Relaxed structures: Fm-3m TiN(100) on Immm Rb2PtS2(011)

12 cells of TiN(100) on 5 of Rb2PtS2(011), with [05-1] along [51-1]; the film is strained by +1.8% and +1.4% in the plane and −0.4% along its normal. The learned potential PET-MAD placed the film on the substrate, for up to three pairs of terminations. DFT then relaxed up to 6 Å on each side of the interface, with the rest of the substrate held and the rest of the film rigid, and the same atoms of each slab alone.

The interface (72 N, 20 Pt, 40 Rb, 40 S and 72 Ti atoms), relaxed in r2SCAN+rVV10:
244
Lattice="-9.1037 -6.0955 0 9.1037 -6.0955 0 0 0 48" pbc="T T F"
Rb -0.003 -10.524 7.001
Rb -5.465 -4.429 7.001
Rb -1.823 -4.429 7.001
Rb 1.818 -4.429 7.001
Rb 5.46 -4.429 7.001
S -5.467 -7.806 7.507
S -1.826 -7.806 7.507
S 1.816 -7.806 7.507
S 5.457 -7.806 7.507
S -0.005 -1.711 7.507
Pt -7.289 -6.911 8.739
Pt -3.648 -6.911 8.739
Pt -0.006 -6.911 8.739
Pt 3.635 -6.911 8.739
Pt 7.277 -6.911 8.739
S -0.006 -12.067 9.946
S -5.468 -5.971 9.946
S -1.827 -5.971 9.946
S 1.815 -5.971 9.946
S 5.456 -5.971 9.946
Rb -1.824 -9.305 10.565
Rb 1.817 -9.305 10.565
Rb -3.645 -3.21 10.565
Rb -0.004 -3.21 10.565
Rb 3.638 -3.21 10.565
Rb -7.283 -6.228 12.767
Rb -3.642 -6.228 12.767
Rb 0 -6.228 12.767
Rb 3.642 -6.228 12.767
Rb 7.283 -6.228 12.767
S -3.641 -9.562 13.339
S 0 -9.562 13.339
S 3.642 -9.562 13.339
S -1.821 -3.466 13.339
S 1.821 -3.466 13.339
Pt -1.821 -8.652 14.565
Pt 1.821 -8.652 14.565
Pt -3.642 -2.557 14.565
Pt 0 -2.557 14.565
Pt 3.642 -2.557 14.565
S -3.642 -7.743 15.791
S 0 -7.743 15.791
S 3.642 -7.743 15.791
S -1.821 -1.647 15.791
S 1.821 -1.647 15.791
Rb 0 -11.077 16.363
Rb -5.462 -4.981 16.363
Rb -1.821 -4.981 16.363
Rb 1.821 -4.981 16.363
Rb 5.462 -4.981 16.363
Rb -5.462 -7.997 18.6
Rb -1.821 -7.997 18.6
Rb 1.821 -7.997 18.6
Rb 5.462 -7.997 18.6
Rb 0 -1.902 18.6
S -7.283 -5.236 19.172
S -3.642 -5.236 19.172
S 0 -5.236 19.172
S 3.641 -5.236 19.172
S 7.283 -5.236 19.172
Pt 0 -10.422 20.398
Pt -5.462 -4.326 20.398
Pt -1.821 -4.326 20.398
Pt 1.821 -4.326 20.398
Pt 5.462 -4.326 20.398
S -1.821 -9.512 21.624
S 1.821 -9.512 21.624
S -3.642 -3.417 21.624
S 0 -3.417 21.624
S 3.642 -3.417 21.624
Rb -7.283 -6.75 22.196
Rb -3.642 -6.751 22.196
Rb 0 -6.751 22.196
Rb 3.642 -6.75 22.196
Rb 7.283 -6.75 22.196
Rb -0.002 -9.806 24.399
Rb -5.463 -3.722 24.4
Rb -1.819 -3.711 24.399
Rb 1.822 -3.697 24.389
Rb 5.46 -3.697 24.389
S -5.463 -7.002 24.932
S -1.848 -6.989 24.934
S 1.808 -6.963 24.941
S 5.474 -6.964 24.941
S 0.025 -0.894 24.934
Pt -7.267 -6.166 26.242
Pt -3.659 -6.166 26.241
Pt -0.028 -6.148 26.226
Pt 3.642 -6.135 26.23
Pt 7.309 -6.149 26.226
S 0.062 -11.443 27.548
S -1.885 -5.346 27.547
S 1.772 -5.301 27.484
S 5.511 -5.301 27.486
S -5.464 -5.368 27.573
Rb -1.759 -8.702 27.691
Rb 1.854 -8.702 27.686
Rb -3.678 -2.606 27.686
Rb -0.062 -2.607 27.692
Rb 3.641 -2.62 27.693
N 2.102 -10.12 30.45
N -6.994 -7.139 30.447
N -3.947 -7.139 30.447
N -3.939 -4.024 30.45
Ti 0.533 -11.679 30.492
N -0.952 -10.124 30.471
N -0.904 -7.14 30.46
N 2.124 -7.143 30.481
N 5.141 -7.143 30.48
Ti -5.471 -5.582 30.468
Ti -2.371 -5.583 30.493
N -0.886 -4.028 30.472
N 2.135 -4.032 30.501
N 5.13 -4.032 30.501
N -0.934 -1.044 30.46
Ti 0.661 -5.589 30.564
Ti 3.632 -5.593 30.607
Ti 6.603 -5.589 30.561
Ti -2.462 -8.639 30.694
Ti 0.578 -8.627 30.685
Ti 3.634 -8.622 30.683
Ti -2.414 -2.532 30.685
Ti 0.625 -2.543 30.695
Ti 3.633 -2.548 30.704
N 0.592 -11.681 32.545
N -5.471 -5.584 32.537
N -2.43 -5.585 32.545
Ti -0.922 -10.21 32.607
Ti 2.113 -10.227 32.587
N -2.443 -8.628 32.619
N 0.59 -8.64 32.61
N 3.633 -8.645 32.608
Ti -0.927 -7.06 32.607
Ti 2.11 -7.081 32.624
Ti 5.157 -7.081 32.624
Ti -6.986 -7.041 32.596
Ti -3.956 -7.041 32.596
N 0.604 -5.588 32.57
N 3.633 -5.59 32.587
N 6.662 -5.588 32.569
Ti -3.951 -4.131 32.587
Ti -0.917 -4.115 32.608
Ti 2.115 -4.095 32.634
Ti 5.151 -4.095 32.633
N -2.428 -2.544 32.61
N 0.605 -2.532 32.619
N 3.633 -2.526 32.626
Ti -0.911 -0.964 32.606
Ti 0.595 -11.679 34.666
N -0.922 -10.16 34.711
N 2.115 -10.161 34.702
Ti -2.435 -8.634 34.681
Ti 0.6 -8.636 34.68
Ti 3.633 -8.637 34.68
N -6.989 -7.106 34.705
N -3.952 -7.106 34.705
N -0.917 -7.11 34.71
N 2.116 -7.112 34.718
N 5.15 -7.112 34.718
Ti -5.471 -5.582 34.665
Ti -2.432 -5.584 34.666
Ti 0.602 -5.588 34.671
Ti 3.633 -5.591 34.675
Ti 6.664 -5.589 34.67
N -3.952 -4.065 34.702
N -0.917 -4.064 34.711
N 2.117 -4.065 34.723
N 5.149 -4.065 34.722
Ti -2.437 -2.54 34.68
Ti 0.598 -2.539 34.681
Ti 3.633 -2.538 34.683
N -0.92 -1.014 34.71
N 0.601 -11.682 36.773
Ti -0.92 -10.158 36.8
Ti 2.115 -10.158 36.8
N -2.434 -8.634 36.773
N 0.601 -8.634 36.773
N 3.635 -8.634 36.773
Ti -6.989 -7.11 36.8
Ti -3.954 -7.11 36.8
Ti -0.92 -7.11 36.8
Ti 2.115 -7.11 36.8
Ti 5.149 -7.11 36.8
N -5.469 -5.587 36.773
N -2.434 -5.587 36.773
N 0.6 -5.587 36.773
N 3.635 -5.587 36.773
N 6.67 -5.587 36.773
Ti -3.954 -4.062 36.8
Ti -0.92 -4.062 36.8
Ti 2.115 -4.062 36.8
Ti 5.149 -4.062 36.8
N -2.434 -2.539 36.773
N 0.6 -2.539 36.773
N 3.635 -2.539 36.773
Ti -0.92 -1.014 36.8
Ti 0.599 -11.683 38.87
N -0.916 -10.159 38.89
N 2.118 -10.159 38.89
Ti -2.435 -8.635 38.87
Ti 0.599 -8.635 38.87
Ti 3.634 -8.635 38.87
N -6.986 -7.111 38.89
N -3.951 -7.111 38.89
N -0.916 -7.111 38.89
N 2.118 -7.111 38.89
N 5.153 -7.111 38.89
Ti -5.47 -5.588 38.87
Ti -2.435 -5.588 38.87
Ti 0.599 -5.588 38.87
Ti 3.634 -5.588 38.87
Ti 6.668 -5.588 38.87
N -3.951 -4.063 38.89
N -0.916 -4.063 38.89
N 2.118 -4.063 38.89
N 5.153 -4.063 38.89
Ti -2.435 -2.54 38.87
Ti 0.599 -2.54 38.87
Ti 3.634 -2.54 38.87
N -0.916 -1.016 38.89
Ti -0.916 -10.16 40.855
Ti 2.118 -10.16 40.855
Ti -6.985 -7.112 40.855
Ti -3.951 -7.112 40.855
Ti -0.916 -7.112 40.855
Ti 2.118 -7.112 40.855
Ti 5.153 -7.112 40.855
Ti -3.951 -4.064 40.855
Ti -0.916 -4.064 40.855
Ti 2.118 -4.064 40.855
Ti 5.153 -4.064 40.855
Ti -0.916 -1.017 40.855
N 0.603 -11.682 41.022
N -2.432 -8.634 41.022
N 0.603 -8.634 41.022
N 3.637 -8.634 41.022
N -5.466 -5.586 41.022
N -2.432 -5.586 41.022
N 0.603 -5.586 41.022
N 3.637 -5.586 41.022
N 6.672 -5.586 41.022
N -2.432 -2.538 41.022
N 0.603 -2.538 41.022
N 3.637 -2.538 41.022

The strained slab of Fm-3m TiN(100) alone (72 N and 72 Ti atoms), relaxed in r2SCAN+rVV10:
144
Lattice="-9.1037 -6.0955 0 9.1037 -6.0955 0 0 0 24" pbc="T T F"
N -0.919 -10.165 6.729
N 2.116 -10.165 6.729
N -6.988 -7.117 6.729
N -3.953 -7.117 6.729
N -0.919 -7.117 6.729
N 2.116 -7.117 6.729
N 5.151 -7.117 6.729
N -3.953 -4.07 6.729
N -0.919 -4.07 6.729
N 2.116 -4.07 6.729
N 5.15 -4.07 6.729
N -0.919 -1.022 6.729
Ti 0.598 -11.689 6.888
Ti -2.436 -8.641 6.888
Ti 0.599 -8.641 6.888
Ti 3.633 -8.641 6.888
Ti -5.471 -5.594 6.888
Ti -2.436 -5.594 6.888
Ti 0.598 -5.594 6.888
Ti 3.633 -5.593 6.888
Ti 6.667 -5.594 6.888
Ti -2.436 -2.546 6.888
Ti 0.598 -2.546 6.888
Ti 3.633 -2.546 6.888
N 0.599 -11.689 8.849
N -2.436 -8.641 8.849
N 0.599 -8.641 8.849
N 3.633 -8.641 8.849
N -5.471 -5.593 8.849
N -2.436 -5.593 8.849
N 0.599 -5.593 8.849
N 3.633 -5.593 8.849
N 6.668 -5.593 8.849
N -2.436 -2.546 8.849
N 0.599 -2.546 8.849
N 3.633 -2.546 8.849
Ti -0.919 -10.164 8.882
Ti 2.116 -10.164 8.883
Ti -6.988 -7.118 8.883
Ti -3.953 -7.118 8.883
Ti -0.919 -7.118 8.883
Ti 2.116 -7.118 8.883
Ti 5.151 -7.118 8.883
Ti -3.953 -4.069 8.882
Ti -0.919 -4.069 8.883
Ti 2.116 -4.069 8.883
Ti 5.15 -4.069 8.883
Ti -0.918 -1.022 8.883
Ti 0.599 -11.689 10.933
Ti -2.436 -8.641 10.933
Ti 0.599 -8.641 10.933
Ti 3.633 -8.641 10.933
Ti -5.471 -5.593 10.933
Ti -2.436 -5.594 10.933
Ti 0.599 -5.593 10.933
Ti 3.634 -5.593 10.933
Ti 6.667 -5.593 10.933
Ti -2.436 -2.546 10.933
Ti 0.599 -2.546 10.933
Ti 3.634 -2.545 10.933
N -0.919 -10.165 10.981
N 2.116 -10.165 10.981
N -6.988 -7.117 10.981
N -3.953 -7.117 10.981
N -0.919 -7.117 10.981
N 2.116 -7.117 10.981
N 5.15 -7.117 10.981
N -3.953 -4.069 10.981
N -0.919 -4.07 10.981
N 2.116 -4.069 10.981
N 5.151 -4.069 10.981
N -0.919 -1.022 10.981
N 0.6 -11.689 13.039
N -2.434 -8.641 13.039
N 0.6 -8.641 13.039
N 3.635 -8.641 13.039
N -5.469 -5.593 13.039
N -2.434 -5.593 13.039
N 0.6 -5.593 13.039
N 3.635 -5.593 13.039
N 6.669 -5.593 13.039
N -2.434 -2.546 13.039
N 0.6 -2.546 13.039
N 3.635 -2.546 13.039
Ti -0.92 -10.164 13.065
Ti 2.115 -10.164 13.065
Ti -6.989 -7.116 13.065
Ti -3.955 -7.116 13.065
Ti -0.92 -7.116 13.065
Ti 2.115 -7.116 13.065
Ti 5.149 -7.116 13.065
Ti -3.955 -4.069 13.065
Ti -0.92 -4.069 13.065
Ti 2.115 -4.069 13.065
Ti 5.149 -4.069 13.065
Ti -0.92 -1.021 13.065
Ti 0.599 -11.69 15.136
Ti -2.436 -8.642 15.136
Ti 0.599 -8.642 15.136
Ti 3.633 -8.642 15.136
Ti -5.47 -5.594 15.136
Ti -2.436 -5.594 15.136
Ti 0.599 -5.594 15.136
Ti 3.633 -5.594 15.136
Ti 6.668 -5.594 15.136
Ti -2.436 -2.546 15.136
Ti 0.599 -2.546 15.136
Ti 3.633 -2.546 15.136
N -0.917 -10.165 15.156
N 2.118 -10.165 15.156
N -6.986 -7.118 15.156
N -3.951 -7.118 15.156
N -0.917 -7.118 15.156
N 2.118 -7.118 15.156
N 5.152 -7.118 15.156
N -3.951 -4.07 15.156
N -0.917 -4.07 15.156
N 2.118 -4.07 15.156
N 5.152 -4.07 15.156
N -0.917 -1.022 15.156
Ti -0.917 -10.166 17.121
Ti 2.118 -10.166 17.121
Ti -6.986 -7.118 17.121
Ti -3.951 -7.119 17.121
Ti -0.917 -7.119 17.121
Ti 2.118 -7.118 17.121
Ti 5.153 -7.119 17.121
Ti -3.951 -4.071 17.121
Ti -0.916 -4.071 17.121
Ti 2.118 -4.071 17.121
Ti 5.153 -4.071 17.121
Ti -0.916 -1.023 17.121
N 0.603 -11.688 17.287
N -2.432 -8.64 17.287
N 0.603 -8.64 17.287
N 3.637 -8.64 17.287
N -5.467 -5.593 17.287
N -2.432 -5.593 17.287
N 0.603 -5.593 17.287
N 3.637 -5.593 17.287
N 6.672 -5.593 17.287
N -2.432 -2.545 17.287
N 0.603 -2.545 17.287
N 3.637 -2.545 17.287
